Relaxed structures: P-3m1 CaMg2As2(0001) on P63/mmc WSe2(0001)

4 cells of CaMg2As2(0001) on 7 of WSe2(0001), with [2-1-10] along [5-4-10]; the film is strained by +0.7% and +0.7% in the plane and −0.3% along its normal. The learned potential PET-MAD placed the film on the substrate, for up to three pairs of terminations. DFT then relaxed up to 6 Å on each side of the interface, with the rest of the substrate held and the rest of the film rigid, and the same atoms of each slab alone.

The interface (24 As, 12 Ca, 24 Mg, 56 Se and 28 W atoms), relaxed in r2SCAN+rVV10:
144
Lattice="-1.6497 8.5719 0 -6.5986 -5.7146 0 0 0 60.48" pbc="T T F"
Se -6.592 -1.912 7.753
Se -3.293 -1.912 7.753
Se -4.942 0.946 7.753
Se -1.643 0.946 7.753
Se -6.592 3.803 7.753
Se -3.293 3.803 7.753
Se -1.643 6.66 7.753
W -6.595 -3.817 9.416
W -4.945 -0.959 9.416
W -1.646 -0.959 9.416
W -6.595 1.898 9.416
W -3.296 1.898 9.416
W -4.945 4.755 9.416
W -1.646 4.755 9.416
Se -6.595 -1.912 11.077
Se -3.296 -1.912 11.077
Se -4.945 0.945 11.077
Se -1.646 0.945 11.077
Se -6.595 3.803 11.077
Se -3.296 3.803 11.077
Se -1.646 6.66 11.077
Se -6.599 -3.81 14.393
Se -4.949 -0.952 14.393
Se -1.65 -0.952 14.393
Se -6.599 1.905 14.393
Se -3.299 1.905 14.393
Se -4.949 4.762 14.393
Se -1.65 4.762 14.393
W -6.599 -1.905 16.059
W -3.299 -1.905 16.059
W -4.949 0.952 16.059
W -1.65 0.952 16.059
W -6.599 3.81 16.059
W -3.299 3.81 16.059
W -1.65 6.667 16.059
Se -6.599 -3.81 17.725
Se -4.949 -0.952 17.725
Se -1.65 -0.952 17.725
Se -6.599 1.905 17.725
Se -3.299 1.905 17.725
Se -4.949 4.762 17.725
Se -1.65 4.762 17.725
Se -6.599 -1.905 20.934
Se -3.299 -1.905 20.934
Se -4.949 0.952 20.934
Se -1.65 0.952 20.934
Se -6.599 3.81 20.934
Se -3.299 3.81 20.934
Se -1.65 6.667 20.934
W -6.599 -3.81 22.601
W -4.949 -0.952 22.601
W -1.65 -0.952 22.601
W -6.599 1.905 22.601
W -3.299 1.905 22.601
W -4.949 4.762 22.601
W -1.65 4.762 22.601
Se -6.599 -1.905 24.267
Se -3.299 -1.905 24.267
Se -4.949 0.952 24.267
Se -1.65 0.952 24.267
Se -6.599 3.81 24.267
Se -3.299 3.81 24.267
Se -1.65 6.667 24.267
Se -6.601 -3.797 27.527
Se -4.96 -0.933 27.497
Se -1.656 -0.922 27.53
Se -6.618 1.921 27.53
Se -3.305 1.926 27.521
Se -4.958 4.778 27.519
Se -1.663 4.784 27.521
W -6.601 -1.884 29.174
W -3.317 -1.88 29.173
W -4.959 0.962 29.175
W -1.66 0.983 29.198
W -6.597 3.826 29.197
W -3.31 3.828 29.188
W -1.668 6.679 29.199
Se -4.96 -0.934 30.832
Se -6.588 -3.779 30.863
Se -1.678 -0.921 30.863
Se -6.607 1.905 30.864
Se -3.322 1.923 30.862
Se -4.953 4.796 30.859
Se -1.652 4.77 30.861
Mg -2.378 -0.423 33.749
Mg -6.524 1.059 33.748
Mg -5.73 -3.271 33.758
Mg -3.223 3.888 33.781
As -4.876 -0.876 34.418
As -1.594 1.969 34.444
As -5.701 3.426 34.442
As -2.385 6.259 34.452
Ca -3.225 -2.776 36.249
Ca -7.345 -1.352 36.249
Ca -4.054 1.502 36.249
Ca -6.525 -5.639 36.253
As -5.699 -3.256 38.012
As -2.401 -0.399 38.014
As -6.524 1.029 38.014
As -3.225 3.886 38.013
Mg -4.874 -0.875 38.829
Mg -1.575 1.982 38.829
Mg -5.699 3.411 38.829
Mg -2.4 6.268 38.829
Mg -5.699 -3.257 40.731
Mg -2.4 -0.4 40.731
Mg -6.524 1.029 40.731
Mg -3.224 3.886 40.731
As -4.874 -0.876 41.545
As -1.575 1.981 41.545
As -5.699 3.41 41.545
As -2.4 6.267 41.545
Ca -6.524 -5.638 43.318
Ca -3.224 -2.781 43.318
Ca -7.349 -1.352 43.318
Ca -4.049 1.505 43.318
As -5.699 -3.256 45.091
As -2.4 -0.399 45.091
As -6.524 1.03 45.091
As -3.224 3.887 45.091
Mg -4.874 -0.875 45.904
Mg -1.575 1.982 45.904
Mg -5.699 3.411 45.904
Mg -2.4 6.268 45.904
Mg -5.699 -3.257 47.806
Mg -2.4 -0.4 47.806
Mg -6.524 1.029 47.806
Mg -3.224 3.886 47.806
As -4.873 -0.877 48.619
As -1.574 1.98 48.619
As -5.698 3.409 48.619
As -2.399 6.266 48.619
Ca -6.519 -5.635 50.354
Ca -3.22 -2.778 50.354
Ca -7.344 -1.35 50.354
Ca -4.044 1.508 50.354
As -5.698 -3.256 52.182
As -2.399 -0.398 52.182
As -6.523 1.03 52.182
As -3.223 3.887 52.182
Mg -4.875 -0.872 52.782
Mg -1.575 1.985 52.782
Mg -5.699 3.413 52.782
Mg -2.4 6.271 52.782

The strained slab of P-3m1 CaMg2As2(0001) alone (24 As, 12 Ca and 24 Mg atoms), relaxed in r2SCAN+rVV10:
60
Lattice="-1.6497 8.5719 0 -6.5986 -5.7146 0 0 0 32" pbc="T T F"
Mg -5.701 -3.256 6.534
Mg -2.403 -0.398 6.535
Mg -6.527 1.03 6.535
Mg -3.227 3.889 6.535
As -4.878 -0.875 7.143
As -1.577 1.983 7.14
As -5.701 3.411 7.141
As -2.404 6.269 7.142
Ca -6.522 -5.638 8.965
Ca -3.221 -2.779 8.966
Ca -7.344 -1.352 8.964
Ca -4.05 1.507 8.966
As -5.694 -3.256 10.702
As -2.394 -0.399 10.702
As -6.519 1.03 10.702
As -3.219 3.888 10.702
Mg -4.868 -0.874 11.514
Mg -1.569 1.983 11.514
Mg -5.693 3.411 11.514
Mg -2.394 6.269 11.514
Mg -5.693 -3.257 13.416
Mg -2.393 -0.399 13.416
Mg -6.518 1.029 13.416
Mg -3.218 3.886 13.416
As -4.868 -0.876 14.229
As -1.569 1.982 14.229
As -5.693 3.41 14.229
As -2.393 6.268 14.229
Ca -6.518 -5.638 16.002
Ca -3.219 -2.78 16.002
Ca -7.343 -1.352 16.002
Ca -4.043 1.506 16.002
As -5.693 -3.256 17.775
As -2.393 -0.398 17.775
As -6.518 1.03 17.775
As -3.218 3.887 17.775
Mg -4.868 -0.874 18.589
Mg -1.569 1.983 18.589
Mg -5.693 3.411 18.589
Mg -2.394 6.269 18.589
Mg -5.693 -3.257 20.491
Mg -2.393 -0.399 20.491
Mg -6.518 1.029 20.491
Mg -3.218 3.886 20.491
As -4.867 -0.877 21.303
As -1.568 1.981 21.303
As -5.692 3.409 21.303
As -2.393 6.267 21.303
Ca -6.513 -5.635 23.038
Ca -3.214 -2.778 23.038
Ca -7.338 -1.349 23.038
Ca -4.038 1.508 23.038
As -5.692 -3.255 24.866
As -2.393 -0.398 24.866
As -6.517 1.03 24.866
As -3.217 3.888 24.866
Mg -4.869 -0.872 25.466
Mg -1.569 1.985 25.466
Mg -5.693 3.414 25.466
Mg -2.394 6.271 25.466
